Relaxed structures: CdTi on amorphous Al2O3

The learned potential PET-MAD made the oxide and the electrode by melting and quenching. DFT then relaxed the atoms toward forces of 0.1 eV/Å.

A periodic stack of oxide and electrode (Al58Cd31O87Ti31), relaxed in r2SCAN:
207
Lattice="10.5 0 0 0 10.5 0 0 0 28.3812" pbc="T T T"
O 8.78 2.557 0.132
O 0.706 6.894 0.261
O 4.298 10.377 0.323
Al 1.462 3.184 0.445
O 8.947 5.972 0.429
O 6.335 6.863 0.369
O 8.727 8.501 0.382
Al 8.322 10.305 0.496
Al 4.569 1.496 0.747
O 3.243 2.715 0.674
O 0.044 4.143 1.036
O 1.72 9.64 1.017
Al 5.02 5.94 1.082
Al 7.342 7.923 1.311
O 0.833 1.652 1.391
O 3.407 6.558 1.392
O 6.85 9.547 1.532
Al 10.356 5.813 1.626
Al 9.087 2.494 1.897
O 8.473 0.801 1.99
O 5.72 1.566 2.079
O 7.726 3.608 2.452
O 5.702 5.217 2.487
Al 6.834 0.244 2.813
O 1.057 6.38 2.831
Al 1.931 9.669 2.752
O 7.313 7.196 2.919
Al 2.739 6.686 3.002
Al 7.589 5.327 3.059
Al 0.9 1.462 3.179
Al 6.355 2.758 3.222
O 9.333 5.687 3.213
O 10.119 2.691 3.348
O 2.617 0.696 3.364
O 0.332 10.209 3.434
O 2.692 8.333 3.669
O 3.28 5.376 4.016
O 6.016 9.592 4.099
O 7.118 1.456 4.183
O 5.031 3.342 4.211
Al 5.097 5.141 4.175
Al 0.062 6.324 4.328
Al 6.557 7.906 4.342
O 6.98 4.941 4.696
O 5.22 6.839 4.822
O 1.312 2.121 4.999
Al 10.461 3.252 4.991
O 0.391 7.879 5.134
Al 0.026 9.655 5.089
Al 2.558 0.922 5.156
O 0.739 4.89 5.246
Al 2.383 8.378 5.529
Al 2.526 5.089 5.64
Al 5.271 10.207 5.648
O 4.207 1.156 5.737
Al 7.763 1.487 5.848
O 8.937 2.95 5.816
O 7.567 7.972 5.779
O 1.68 9.998 5.766
O 9.13 10.442 5.819
Al 4.825 2.843 5.912
O 4.127 8.928 6.095
Al 7.646 4.175 6.165
O 2.805 6.772 6.252
O 3.657 4.028 6.372
O 6.511 2.82 6.466
Al 4.561 7.231 6.472
O 6.722 0.103 6.589
Al 8.028 9.414 6.76
O 8.206 5.403 7.207
Al 7.431 6.931 7.354
O 5.73 6.856 7.623
O 8.247 8.344 8.132
Cd 1.281 7.114 9.184
Cd 9.317 1.138 9.33
Cd 9.087 3.996 9.271
Cd 1.32 10.043 9.529
Cd 6.732 2.347 9.799
Ti 9.228 8.67 9.854
Cd 5.107 4.656 10.243
Cd 6.664 7.152 10.729
Cd 1.635 1.925 11.045
Cd 2.146 4.746 10.975
Cd 9.749 6.013 11.049
Cd 3.627 7.238 11.017
Cd 7.049 10.264 11.279
Cd 3.855 9.981 11.374
Ti 0.974 8.262 11.774
Ti 9.842 0.027 12.03
Cd 4.826 2.131 11.981
Ti 8.777 8.133 12.517
Cd 7.413 4.931 12.584
Cd 10.29 3.645 12.651
Cd 7.603 1.926 13.061
Cd 4.584 5.65 13.137
Cd 5.86 8.466 13.158
Cd 2.073 0.337 13.401
Ti 2.651 3.351 13.49
Ti 1.707 6.123 13.493
Ti 9.596 6.204 14.239
Ti 3.273 8.161 14.295
Ti 0.188 8.982 14.363
Ti 8.159 10.065 14.478
Ti 4.719 0.528 14.604
Ti 10.227 1.501 14.646
Ti 5.527 3.355 14.662
Ti 8.339 3.757 15.051
Ti 6.614 6.122 15.15
Ti 0.756 4.299 15.401
Ti 3.46 5.084 15.681
Ti 2.166 2.095 15.914
Ti 5.955 8.893 15.862
Ti 8.705 7.915 16.109
Ti 2.399 9.89 16.092
Ti 6.963 1.391 16.184
Ti 1.038 7.097 16.17
Ti 10.061 10.214 16.712
Ti 9.521 5.448 17.145
Ti 9.632 2.627 17.169
Ti 6.958 4.116 17.164
Cd 3.82 7.557 17.198
Cd 4.506 2.613 17.317
Cd 4.666 10.381 17.838
Ti 1.707 3.901 17.91
Cd 6.883 6.812 18.06
Cd 7.538 9.703 18.152
Cd 4.477 5.141 18.548
Cd 1.986 1.208 18.681
Cd 1.668 8.919 18.715
Ti 1.455 6.104 18.951
Ti 9.713 7.566 18.999
Cd 7.186 2.093 19.155
Ti 8.679 4.765 19.38
Cd 9.802 0.207 19.631
Cd 0.191 2.911 20.182
O 4.708 5.149 20.881
O 1.864 6.021 20.944
O 9.537 7.411 21.014
O 7.872 4.896 21.203
O 6.372 2.052 21.414
Al 6.295 5.608 21.41
O 6.577 7.366 21.618
O 7.88 9.752 21.729
Al 3.335 5.577 21.807
Al 0.469 6.721 21.785
Al 8.238 8.1 21.999
Al 6.764 0.473 22.106
Al 9.219 4.077 22.094
O 3.869 7.176 22.625
Al 5.34 8.245 22.584
O 5.165 10.036 22.632
O 10.384 5.297 22.848
Al 6.367 3.045 22.885
O 1.145 7.775 23.049
O 2.751 4.587 23.246
O 5.983 4.896 23.163
O 8.188 3.388 23.387
O 7.014 1.177 23.695
O 8.867 7.737 23.68
O 4.795 2.45 23.811
Al 4.539 0.613 23.904
Al 2.679 7.295 24.015
Al 1.123 4.921 24.06
O 6.186 7.806 24.08
O 2.795 1.005 24.281
Al 2.995 2.968 24.298
Al 5.705 6.099 24.438
Al 8.13 2.135 24.602
Al 10.495 7.742 24.559
O 1.244 3.301 24.734
O 3.144 8.824 24.89
O 1.325 6.428 24.994
O 4.105 6.448 25.134
Al 7.765 7.803 25.133
O 0.356 9.518 25.067
Al 2.025 10.179 25.238
O 9.568 1.51 25.403
O 5.156 0.522 25.585
O 7.901 9.573 25.646
Al 5.253 2.282 25.837
O 6.916 6.209 25.774
O 6.987 2.633 25.85
O 3.776 3.271 25.918
Al 9.507 10.29 25.985
Al 0.164 2.833 26.052
O 9.424 7.503 26.122
Al 4.194 7.923 26.086
O 9.813 4.243 26.484
Al 6.38 10.084 26.491
O 5.639 8.562 26.691
O 2.065 10.359 26.992
O 1.055 2.189 27.391
Al 6.498 5.704 27.388
O 3.103 7.799 27.483
Al 3.796 3.749 27.642
O 7.187 0.605 27.697
O 5.319 2.44 27.731
Al 7.188 2.478 27.668
O 9.837 10.469 27.728
O 7.311 4.283 27.833
O 2.261 4.677 27.948
O 4.824 5.178 27.868
Al 9.674 7.325 27.851
Al 9.107 4.296 28.063
Al 2.995 9.442 28.192
Al 0.911 0.572 28.283
Al 2.332 6.4 28.264

A periodic stack of oxide and electrode (Al58Cd31O87Ti31), relaxed in r2SCAN:
207
Lattice="10.5 0 0 0 10.5 0 0 0 27.9018" pbc="T T T"
O 2.539 1.763 0.021
O 1.887 9.736 0.248
O 4.466 0.464 0.68
Al 6.558 3.481 0.694
O 6.362 7.005 0.719
Al 1.851 7.71 0.719
Al 8.267 1.013 0.798
O 0.128 2.832 0.984
O 4.772 3.392 1.065
O 3.65 7.738 1.079
Al 0.164 9.786 1.076
Al 1.141 4.358 1.169
Al 2.757 0.589 1.397
O 7.885 2.591 1.521
O 1.737 6.1 1.588
O 0.351 8.107 1.702
O 9.268 0.118 1.922
O 9.998 4.993 1.903
Al 9.39 3.345 2.112
O 1.191 0.344 2.311
O 6.802 4.845 2.272
Al 6.882 6.668 2.445
O 2.366 3.958 2.488
Al 3.924 3.17 2.586
Al 10.255 6.63 2.586
Al 4.152 7.947 2.732
O 3.559 1.47 2.9
O 8.54 6.982 3.083
O 5.879 8.116 3.051
Al 2.272 5.568 3.215
Al 10.256 0.683 3.322
O 9.717 2.423 3.611
O 3.401 9.239 3.644
O 3.728 6.465 3.684
O 4.84 3.821 3.965
Al 6.671 4.338 3.997
O 0.82 6.157 4.009
Al 3.924 0.382 4.18
O 5.668 0.159 4.628
O 6.425 6.081 4.565
O 9.975 10.155 4.64
O 7.125 2.75 4.707
O 8.507 4.794 4.733
Al 6.12 8.931 4.674
Al 8.249 6.632 4.894
Al 8.881 3.086 5.076
O 2.269 3.498 5.24
Al 4.782 6.401 5.196
O 7.639 8.448 5.297
Al 3.949 3.663 5.538
Al 3.086 8.801 5.476
O 4.779 8.13 5.598
O 3.07 0.063 5.721
Al 6.31 1.518 5.689
Al 0.751 6.496 5.786
O 9.687 7.316 5.773
Al 9.267 9.1 5.78
O 2.007 7.654 6.028
O 4.655 2.136 6.171
O 4.333 5.178 6.304
O 9.936 2.568 6.408
Al 1.079 3.401 6.54
O 7.599 1.095 6.699
O 0.774 5.114 6.856
Al 3.402 1.139 7.129
O 9.607 9.93 7.331
Al 9.123 1.24 7.559
O 1.971 2.183 7.551
Cd 7.24 5.051 8.292
Cd 3.823 5.7 8.545
Cd 0.881 6.29 9.027
Ti 10.071 9.53 9.138
Cd 5.442 8.043 9.277
Cd 4.359 0.248 9.4
Ti 1.693 1.419 9.356
Cd 7.368 2.483 9.612
Cd 8.412 7.217 9.93
Cd 4.561 3.228 10.051
Cd 7.285 10.062 10.171
Cd 9.464 4.37 10.577
Ti 9.771 1.216 10.697
Cd 1.851 4.023 10.848
Cd 1.662 9.364 10.839
Cd 5.927 5.727 10.91
Ti 3.109 6.57 11.182
Ti 0.268 6.766 11.8
Cd 4.339 9.193 11.789
Ti 5.761 1.42 11.871
Ti 2.905 1.48 11.909
Ti 9.194 9.136 12.113
Ti 7.341 3.623 12.446
Ti 7.736 6.864 12.726
Ti 4.426 4.077 12.785
Ti 0.322 2.836 12.926
Ti 8.478 1.296 13.093
Ti 0.795 0.157 13.298
Ti 4.761 6.748 13.414
Ti 1.997 5.315 13.509
Ti 2.19 8.134 13.499
Cd 6.505 9.602 13.493
Cd 9.43 4.95 14.006
Ti 2.541 2.506 14.337
Ti 10.11 7.643 14.348
Ti 3.597 0.049 14.363
Ti 5.753 2.344 14.412
Ti 6.519 4.943 14.704
Ti 9.083 10.078 14.928
Ti 3.962 4.863 15.382
Cd 7.242 7.665 15.442
Ti 0.307 1.541 15.635
Ti 8.351 2.627 15.666
Cd 4.101 8.167 15.851
Ti 1.322 9.592 15.871
Ti 0.754 3.857 16.069
Cd 6.392 0.201 16.236
Cd 1.617 6.585 16.21
Cd 3.912 1.916 16.673
Cd 8.643 5.326 16.87
Ti 6.171 3.609 17.06
Cd 9.661 7.987 17.21
Cd 5.596 6.31 17.54
Cd 9.256 0.308 17.784
Cd 3.114 4.481 18.035
Cd 1.532 1.808 18.211
Cd 3.969 10.015 18.168
Cd 6.814 8.811 18.434
Ti 9.265 3.003 18.523
Ti 6.86 1.506 18.756
Cd 1.297 9.124 18.756
Cd 6.778 4.439 19.552
O 9.839 3.132 20.468
O 6.916 0.84 20.679
O 7.345 8.451 20.721
Al 2.996 0.493 20.762
O 1.527 9.965 20.902
Al 8.376 2.114 20.962
O 4.455 1.832 21.07
O 1.95 2.131 21.211
O 9.335 0.631 21.445
Al 7.996 9.895 21.485
Al 0.541 3.072 21.744
O 3.577 4.709 21.68
Al 3.396 2.97 21.755
O 4.973 7.326 21.847
Al 6.765 7.312 21.848
Al 0.153 10.059 21.929
Al 5.582 0.797 21.995
O 6.649 5.459 22.022
O 4.154 10.114 21.951
Al 4.883 5.643 22.304
O 7.762 2.888 22.421
O 9.397 8.851 22.356
O 1.068 4.568 22.554
Al 3.982 8.523 22.683
O 6.908 10.259 22.866
O 2.4 8.01 23.086
Al 7.583 4.412 23.186
O 10.498 2.577 23.407
Al 2.645 4.803 23.421
O 3.183 3.015 23.544
O 7.346 7.53 23.511
O 0.68 10.348 23.614
O 5.579 1.703 23.699
Al 8.975 8.164 23.903
O 9.053 5.085 23.98
O 4.304 5.484 23.974
Al 0.128 4.253 24.176
O 4.864 8.625 24.235
Al 1.468 8.841 24.245
Al 7.012 0.777 24.291
Al 10.384 1.204 24.454
Al 4.283 2.339 24.724
O 0.029 7.888 24.746
O 6.782 4.497 24.805
O 8.7 0.757 24.89
O 1.638 5.093 24.875
Al 6.49 8.304 24.953
O 8.19 8.765 25.436
Al 5.153 5.141 25.541
O 2.477 9.502 25.523
Al 4.282 9.731 25.472
O 6.166 10.347 25.553
Al 8.391 4.664 25.745
O 3.84 0.992 25.849
O 0.911 1.411 25.896
O 9.824 3.629 25.852
O 4.466 3.495 26.05
O 6.147 6.821 26.059
Al 2.163 5.536 26.501
Al 10.193 7.616 26.478
Al 8.685 10.217 26.506
O 8.924 6.346 26.606
Al 2.191 0.431 26.658
O 3.895 6.014 26.734
O 1.296 7.04 27.042
O 4.881 8.975 26.966
Al 0.164 2.603 27.102
O 9.339 1.26 27.341
O 7.27 4.588 27.349
Al 7.324 6.35 27.329
O 9.953 9.171 27.303
O 1.485 4.206 27.374
Al 5.809 0.071 27.471
O 6.167 1.942 27.485
Al 4.325 2.248 27.579
Al 4.795 7.351 27.591
O 7.452 10.149 27.891

A periodic stack of oxide and electrode (Al58Cd31O87Ti31), relaxed in r2SCAN:
207
Lattice="10.5 0 0 0 10.5 0 0 0 28.024" pbc="T T T"
O 8.378 8.466 0.117
O 6.01 0.101 0.409
O 0.493 0.685 0.377
O 5.757 7.506 0.439
O 8.206 1.905 0.566
Al 6.441 5.941 0.698
Al 6.66 8.954 0.727
Al 9.397 7.197 0.883
Al 3.368 6.089 1.23
Al 9.735 1.488 1.287
O 4.925 5.082 1.339
Al 2.061 1.448 1.357
Al 1.932 8.769 1.516
O 7.946 6.401 1.723
Al 7.054 0.964 1.831
O 0.429 7.717 1.784
O 3.062 2.832 1.982
O 3.225 7.685 2.199
O 5.973 2.273 2.262
Al 4.742 3.458 2.251
O 2.15 5.279 2.328
O 2.256 10.381 2.271
O 0.578 2.135 2.401
O 7.015 9.623 2.356
O 8.839 0.938 2.723
Al 1.002 6.448 3.015
O 9.997 5.576 3.232
Al 2.381 3.683 3.443
Al 8.271 6.019 3.397
Al 10.132 1.404 3.805
O 4.144 4.189 3.812
Al 2.348 0.268 4.01
Al 3.655 7.852 4.018
Al 6.978 9.015 4.011
O 7.902 4.459 4.179
O 8.142 7.57 4.248
O 5.531 7.978 4.221
O 1.679 7.382 4.341
O 2.776 1.937 4.383
O 0.643 0.141 4.577
O 3.417 9.535 4.638
Al 9.908 4.481 4.68
O 1.289 4.366 4.781
O 9.862 2.683 4.933
O 7.144 10.394 5.061
Al 4.285 4.975 5.373
O 3.871 6.661 5.383
Al 6.93 3.82 5.54
O 5.66 2.436 5.57
Al 3.892 2.198 5.765
O 5.947 5.29 5.875
O 9.464 5.671 5.898
Al 5.588 7.237 5.917
Al 8.707 7.242 5.96
Al 1.244 7.435 6.074
O 10.121 8.276 6.128
Al 6.813 1.133 6.222
Al 0.305 9.903 6.206
O 3.353 3.812 6.334
O 7.882 2.629 6.547
Al 3.56 9.628 6.469
Al 1.646 4.347 6.611
Al 9.635 2.32 6.69
O 7.175 7.739 6.691
O 1.868 9.06 6.655
O 3.616 0.824 6.77
O 4.914 8.629 6.939
O 9.903 0.631 6.988
O 1.638 6.066 7.103
O 0.377 3.36 7.385
O 6.575 0.315 7.764
Al 6.467 8.957 7.939
Cd 2.655 1.088 9.021
Ti 1.882 5.988 9.103
Cd 9.695 7.244 9.23
Cd 9.609 0.187 9.371
Ti 0.819 3.532 9.403
Cd 3.659 3.803 9.363
Cd 4.877 6.449 9.436
Cd 1.87 8.87 9.544
Ti 6.676 0.567 9.754
Cd 7.549 5.687 10.202
Cd 4.576 9.135 10.37
Ti 7.39 8.581 10.62
Cd 8.876 3.098 10.799
Ti 1.129 1.265 11.44
Cd 4.248 1.635 11.5
Cd 5.186 4.521 11.625
Cd 10.381 5.596 11.572
Cd 10.486 8.819 11.567
Ti 2.169 3.881 11.867
Cd 2.908 6.723 11.856
Ti 8.755 0.466 12.046
Cd 6.81 2.377 12.56
Ti 6.214 10.052 12.589
Ti 5.702 7.262 12.816
Cd 3.147 9.615 12.896
Ti 7.646 5.199 13.11
Ti 10.334 2.834 13.328
Ti 8.209 8.308 13.313
Ti 2.447 2.028 13.774
Cd 0.791 7.356 13.799
Ti 0.358 10.478 13.97
Ti 4.76 4.322 14.421
Ti 1.99 4.667 14.682
Ti 3.749 7.128 14.704
Ti 8.243 0.347 14.848
Cd 5.321 1.361 14.852
Ti 7.781 3.162 15.035
Cd 9.639 5.338 15.197
Ti 6.095 8.952 15.182
Ti 6.537 6.293 15.414
Ti 8.954 8.083 15.586
Cd 2.91 10.093 15.667
Ti 10.331 2.264 16.042
Ti 2.85 2.664 16.348
Ti 1.505 7.18 16.473
Ti 3.645 5.392 16.775
Cd 10.439 10.032 16.999
Cd 5.746 3.41 17.123
Ti 1.005 4.659 17.363
Cd 4.214 8.117 17.467
Ti 8.051 1.414 17.555
Cd 5.214 0.571 17.651
Cd 8.463 4.395 17.681
Ti 9.5 7.172 17.735
Cd 7.358 9.066 17.815
Cd 2.36 0.6 18.361
Ti 0.09 2.277 18.7
Cd 5.992 5.96 18.677
Cd 2.941 3.388 19.038
Cd 1.29 8.497 19.067
Ti 2.773 6.276 19.344
O 8.773 1.772 19.394
Cd 10.487 5.366 19.737
Al 8.122 9.639 20.358
Al 7.863 2.156 20.852
O 3.194 5.858 21.068
O 6.525 5.942 21.137
O 9.844 9.373 21.066
O 6.603 3.351 21.233
O 7.267 0.502 21.298
Al 3.151 8.491 21.332
O 4.604 1.23 21.415
O 5.031 8.802 21.356
O 2.378 10.145 21.394
O 0.891 1.644 21.58
O 9.312 6.034 21.622
Al 2.801 1.411 21.748
Al 7.785 4.85 21.75
O 7.694 8.396 21.701
Al 0.647 10.343 21.736
O 3.268 3.269 21.778
O 8.982 3.269 21.752
Al 6.183 7.486 21.798
Al 5.045 2.888 21.873
Al 9.359 7.804 21.887
Al 5.645 10.404 21.918
Al 2.602 4.855 22.344
Al 0.089 2.993 22.415
O 0.835 4.624 22.7
O 2.932 7.868 22.956
O 8.048 5.254 23.536
Al 9.913 5.692 23.459
O 10.124 7.51 23.494
O 0.408 10.082 23.466
O 2.805 1.219 23.579
O 5.238 2.803 23.634
O 5.807 7.199 23.551
O 5.354 10.417 23.659
O 3.551 5.276 23.84
Al 4.023 7.043 23.99
O 0.171 2.382 24.064
Al 1.297 0.815 24.399
Al 4.381 1.375 24.433
Al 6.898 6.151 24.567
Al 0.583 8.594 24.613
Al 4.62 4.093 24.731
O 10.234 5.111 25.191
Al 5.381 9.447 25.186
O 5.766 5.164 25.373
O 1.851 9.701 25.434
O 3.654 2.846 25.507
O 4.175 8.075 25.49
Al 10.496 3.28 25.59
O 1.425 7.192 25.563
O 8.103 6.762 25.77
O 6.932 9.207 25.833
O 4.596 0.367 25.929
O 9.991 9.206 26.05
O 1.076 1.488 26.087
Al 8.379 8.48 26.331
O 8.936 3.414 26.426
Al 2.669 8.105 26.465
Al 8.836 5.288 26.551
Al 2.431 2.545 26.665
O 1.362 3.965 26.699
Al 1.126 5.801 26.675
Al 0.86 10.234 26.895
O 5.908 2.557 27.133
Al 4.977 1.156 27.457
Al 7.492 3.077 27.452
O 10.065 6.102 27.642
O 7.442 4.868 27.725
O 2.618 6.444 27.653
O 1.999 9.085 27.824
O 3.163 1.512 27.904

A periodic stack of oxide and electrode (Al58Cd31O87Ti31), relaxed in r2SCAN:
207
Lattice="10.5 0 0 0 10.5 0 0 0 27.6829" pbc="T T T"
O 7.964 0.12 0.276
O 7.853 2.729 0.459
O 5.083 2.96 0.551
Al 4.766 4.806 0.738
O 5.617 6.356 0.669
Al 7.404 6.781 0.655
O 4.283 0.421 1.142
O 2.997 4.931 1.108
O 3.453 8.249 1.092
O 0.442 6.098 1.293
Al 1.815 7.383 1.312
Al 2.64 9.924 1.313
Al 0.445 1.842 1.389
Al 6.557 2.861 1.563
O 6.804 8.267 1.669
O 1.252 3.251 1.916
Al 5.06 7.776 1.893
Al 8.189 0.434 1.951
O 1.854 0.894 1.988
O 1.197 8.932 2.066
O 8.098 6.318 2.314
O 9.568 1.495 2.441
O 5.963 4.309 2.383
O 6.658 1.277 2.508
Al 1.823 4.849 2.527
Al 5.062 0.485 2.747
Al 9.797 6.025 2.689
O 8.869 9.548 2.734
O 2.252 6.604 2.915
Al 8.01 8.029 3.028
Al 2.384 2.229 3.148
O 4.972 9.277 3.085
O 4.89 6.736 3.414
Al 0.111 8.983 3.54
O 2.913 3.889 3.631
O 3.963 1.459 3.744
O 0.25 4.92 3.651
O 9.726 7.482 3.68
Al 5.991 5.377 3.8
Al 10.008 1.34 4.133
O 1.164 1.857 4.412
Al 3.001 7.092 4.422
O 7.189 7.984 4.648
Al 5.579 8.806 4.698
O 10.169 10.208 4.793
O 7.469 5.225 4.895
O 1.557 8.313 5.044
O 8.662 2.011 5.063
O 5.751 0.061 5.201
Al 3.45 4.291 5.247
O 5.111 4.768 5.277
Al 0.608 5.101 5.357
O 4.073 8.211 5.435
Al 4.359 1.397 5.541
O 2.355 5.689 5.471
Al 7.127 1.157 5.695
Al 8.13 6.685 5.812
O 5.917 2.413 5.91
O 3.194 2.793 6.138
O 10.06 6.333 6.072
O 2.894 0.373 6.169
Al 1.601 1.903 6.162
O 0.475 3.603 6.236
Al 6.607 4.12 6.174
Al 2.783 9.123 6.234
Al 9.462 2.747 6.59
Al 0.592 7.703 6.586
Al 9.648 10.29 6.556
O 7.996 0.25 6.861
O 0.052 1.297 6.937
O 8.041 3.573 7.131
O 9.956 8.782 7.204
O 2.097 8.1 7.525
Cd 6.844 6.96 8.118
Cd 6.54 9.843 8.35
Cd 2.879 3.28 8.781
Cd 7.668 4.213 9.333
Cd 4.624 5.507 9.334
Ti 2.42 7.634 9.436
Cd 9.924 6.299 9.584
Cd 5.435 1.748 9.655
Cd 2.879 0.163 9.902
Cd 0.158 3.116 10.13
Ti 4.996 8.361 10.183
Ti 1.881 5.229 10.905
Ti 6.921 6.528 11.077
Cd 7.663 9.51 11.067
Cd 0.097 8.482 11.318
Cd 8.184 1.883 11.405
Ti 2.994 2.81 11.475
Ti 5.896 3.887 11.667
Cd 0.579 0.758 11.94
Ti 8.939 4.852 11.936
Ti 4.331 6.262 12.006
Ti 2.936 8.725 12.089
Cd 4.933 0.616 12.238
Ti 0.546 3.663 12.905
Ti 5.691 8.386 13.023
Ti 1.157 6.558 13.218
Cd 8.614 7.468 13.32
Ti 2.954 4.508 13.585
Cd 8.756 10.187 13.746
Ti 2.616 1.536 13.811
Ti 6.365 5.666 13.777
Ti 5.072 3.071 14.057
Cd 7.989 3.068 14.113
Ti 1.252 9.159 14.109
Ti 3.659 7.243 14.415
Ti 6.186 0.706 14.862
Cd 9.56 5.415 15.01
Ti 3.956 9.835 14.957
Cd 0.005 1.526 15.148
Ti 6.505 8.494 15.641
Cd 1.422 3.997 15.838
Ti 1.527 6.93 16.094
Ti 9.791 8.266 16.091
Ti 3.77 1.933 16.157
Cd 4.432 5.057 16.238
Ti 1.544 9.926 16.422
Ti 6.398 2.798 16.575
Cd 8.362 0.332 16.664
Cd 7.259 5.775 16.813
Ti 5.397 0.058 17.298
Cd 9.239 3.201 17.342
Cd 3.784 8.084 17.414
Ti 9.879 6.03 18.191
Cd 1.51 2.823 18.465
Ti 0.976 8.262 18.521
Cd 8.308 8.564 18.469
Ti 0.122 0.368 18.616
Cd 4.451 3.257 18.645
Cd 2.365 5.55 18.583
Ti 2.787 0.162 18.749
Cd 7.003 1.337 19.115
Cd 5.628 8.873 19.542
O 9.226 5.7 20.021
O 10.331 0.533 20.61
Al 10.049 7.191 20.746
O 2.813 0.38 20.754
Al 1.217 9.975 20.997
O 1.132 8.18 21.086
O 7.664 1.736 21.252
Al 8.816 4.602 21.29
O 9.997 3.276 21.52
O 7.106 4.35 21.541
Al 9.357 1.599 21.555
Al 3.382 1.714 21.715
O 4.772 2.842 21.673
O 8.905 7.97 21.809
O 0.595 5.877 21.923
Al 6.496 2.775 22.009
O 6.07 7.204 21.986
O 2.4 3.143 22.146
Al 0.945 4.098 22.185
Al 1.921 7.106 22.368
O 3.198 5.777 22.524
O 3.412 8.225 22.556
Al 7.42 8.308 22.627
Al 3.912 4.14 22.701
Al 7.008 5.782 22.813
O 1.379 10.268 22.846
O 8.769 5.407 22.908
Al 4.586 6.896 23.009
O 3.868 0.806 23.243
O 6.944 9.85 23.156
O 9.33 1.007 23.264
O 5.445 5.059 23.299
Al 3.035 9.74 23.319
O 6.447 2.052 23.707
Al 10.237 5.973 23.795
Al 7.643 0.701 23.89
O 0.589 4.342 23.891
O 1.002 7.327 24.006
Al 0.298 0.453 24.065
O 7.327 7.212 24.063
Al 4.786 1.824 24.401
O 4.092 3.435 24.393
O 4.736 6.813 24.843
O 0.915 1.847 25.012
O 2.96 9.132 24.978
Al 4.944 4.979 25.15
Al 0.204 3.472 25.346
O 9.639 5.837 25.465
Al 6.365 7.279 25.549
Al 1.351 8.34 25.476
O 0.477 9.918 25.483
O 7.899 0.484 25.629
O 8.989 3.18 25.807
O 6.625 5.281 25.788
O 4.585 0.993 25.974
Al 8.28 4.824 26.147
O 5.628 9.051 26.193
Al 4.027 9.754 26.223
Al 1.301 0.887 26.506
O 4.051 4.71 26.648
O 0.91 4.448 26.698
Al 7.283 9.595 26.722
O 7.616 7.833 26.803
Al 8.578 1.666 26.947
O 1.156 7.403 26.992
O 2.501 2.302 27.181
Al 10.456 5.989 27.154
O 2.508 10.21 27.197
Al 2.512 4.09 27.286
O 10.379 1.396 27.474
Al 4.102 1.679 27.576
O 8.692 5.601 27.678
